Relaxed structures: P63/mmc WB2(0001) on 4H SiC(10-10)

4 cells of WB2(0001) on 1 of SiC(10-10), with [11-20] along [1-210]; the film is strained by +2.3% and −3.4% in the plane and +0.4% along its normal. The learned potential PET-MAD placed the film on the substrate, for up to three pairs of terminations. DFT then relaxed up to 6 Å on each side of the interface, with the rest of the substrate held and the rest of the film rigid, and the same atoms of each slab alone.

The interface (32 B, 28 C, 28 Si and 16 W atoms), relaxed in r2SCAN+rVV10:
104
Lattice="3.074 0 0 0 10.0628 0 0 0 44.8" pbc="T T F"
C 1.536 0.694 6.622
Si 1.536 2.399 6.683
C 3.072 3.258 7.24
Si 3.072 9.985 7.231
Si 3.072 5.066 7.537
C 3.071 8.194 7.468
Si 1.535 7.62 8.203
C 1.536 5.689 8.274
C 3.073 0.627 9.149
Si 0 2.467 9.184
Si 1.536 0.002 10.019
C 1.536 3.169 10.007
Si 1.537 5.047 10.079
C 1.536 8.179 10.056
C 3.073 5.664 10.924
Si 0 7.579 10.917
C 1.537 0.625 11.813
Si 1.537 2.516 11.813
Si 0 0.001 12.701
C 0 3.147 12.701
Si 0 5.033 12.701
C 0 8.178 12.701
C 1.537 5.656 13.588
Si 1.537 7.548 13.588
C 0 0.625 14.475
Si 0 2.516 14.475
Si 1.537 0.001 15.363
C 1.537 3.147 15.363
Si 1.537 5.033 15.363
C 1.537 8.178 15.363
C 0 5.656 16.25
Si 0 7.548 16.25
C 1.537 0.625 17.137
Si 1.537 2.516 17.137
Si 0 0.001 18.025
C 0 3.147 18.025
Si 0 5.033 18.025
C 0 8.178 18.025
C 1.537 5.656 18.912
Si 1.537 7.548 18.912
C 3.073 0.621 19.846
Si 3.074 2.516 19.838
Si 1.537 5.005 20.639
C 1.536 3.122 20.737
C 1.537 8.196 20.696
Si 1.536 0.015 20.755
C 0 5.65 21.44
Si 0 7.514 21.514
C 1.537 0.652 22.61
Si 1.537 2.551 22.602
Si 0 4.97 23.186
C 0 8.218 23.307
C 0 3.163 23.448
Si 0 0.021 23.517
C 1.537 5.654 23.837
Si 1.537 7.428 23.967
W 3.073 3.147 25.729
W 1.537 0.773 25.834
W 3.074 8.338 25.831
W 1.536 5.761 25.924
B 1.537 4.018 27.344
B 3.074 1.543 27.365
B 3.074 6.549 27.408
B 1.536 9.089 27.364
B 1.536 0.722 27.979
B 3.074 3.231 27.97
B 3.074 8.271 28.016
B 1.536 5.728 28.054
W 3.074 1.523 29.6
W 1.537 4.014 29.606
W 3.074 6.56 29.64
W 1.536 9.077 29.607
B 1.536 0.668 31.225
B 1.536 2.358 31.226
B 3.074 3.183 31.225
B 3.074 4.873 31.226
B 1.536 5.699 31.225
B 1.536 7.389 31.226
B 3.074 8.215 31.225
B 3.074 9.905 31.226
W 3.073 1.516 32.833
W 1.536 4.032 32.833
W 3.073 6.547 32.833
W 1.536 9.063 32.833
B 1.536 0.703 34.392
B 3.073 3.219 34.392
B 1.536 5.735 34.392
B 3.073 8.25 34.392
B 0.001 1.515 35.041
B 1.538 4.03 35.041
B 0.001 6.546 35.041
B 1.538 9.062 35.041
W 1.539 0.701 36.633
W 0.002 3.217 36.633
W 1.539 5.732 36.633
W 0.002 8.248 36.633
B 0.001 1.554 38.224
B 1.539 2.38 38.215
B 1.538 4.07 38.224
B 0.002 4.896 38.215
B 0.001 6.586 38.224
B 1.539 7.412 38.215
B 1.538 9.101 38.224
B 0.002 9.927 38.215

The strained slab of P63/mmc WB2(0001) alone (32 B and 16 W atoms), relaxed in r2SCAN+rVV10:
48
Lattice="3.074 0 0 0 10.0628 0 0 0 25.6" pbc="T T F"
W 1.534 0.697 6.612
W 3.071 3.212 6.612
W 1.534 5.728 6.612
W 3.071 8.244 6.612
B 3.07 1.498 8.102
B 1.533 4.013 8.102
B 3.07 6.529 8.102
B 1.533 9.045 8.102
B 1.534 0.682 8.734
B 3.071 3.198 8.734
B 1.534 5.714 8.734
B 3.071 8.23 8.734
W 3.071 1.498 10.352
W 1.534 4.014 10.352
W 3.071 6.53 10.352
W 1.534 9.045 10.352
B 1.533 0.645 11.96
B 1.533 2.335 11.96
B 3.07 3.161 11.96
B 3.07 4.851 11.96
B 1.533 5.676 11.96
B 1.533 7.366 11.96
B 3.07 8.192 11.96
B 3.07 9.882 11.96
W 3.07 1.493 13.568
W 1.533 4.009 13.568
W 3.07 6.524 13.568
W 1.533 9.04 13.568
B 1.533 0.681 15.127
B 3.07 3.196 15.127
B 1.533 5.712 15.127
B 3.07 8.228 15.127
B 3.071 1.492 15.776
B 1.534 4.008 15.776
B 3.071 6.523 15.776
B 1.534 9.039 15.776
W 1.536 0.678 17.368
W 3.073 3.194 17.368
W 1.536 5.71 17.368
W 3.073 8.226 17.368
B 1.536 2.357 18.949
B 3.073 4.873 18.949
B 1.536 7.389 18.949
B 3.073 9.905 18.949
B 3.072 1.532 18.959
B 1.535 4.047 18.959
B 3.072 6.563 18.959
B 1.535 9.079 18.959
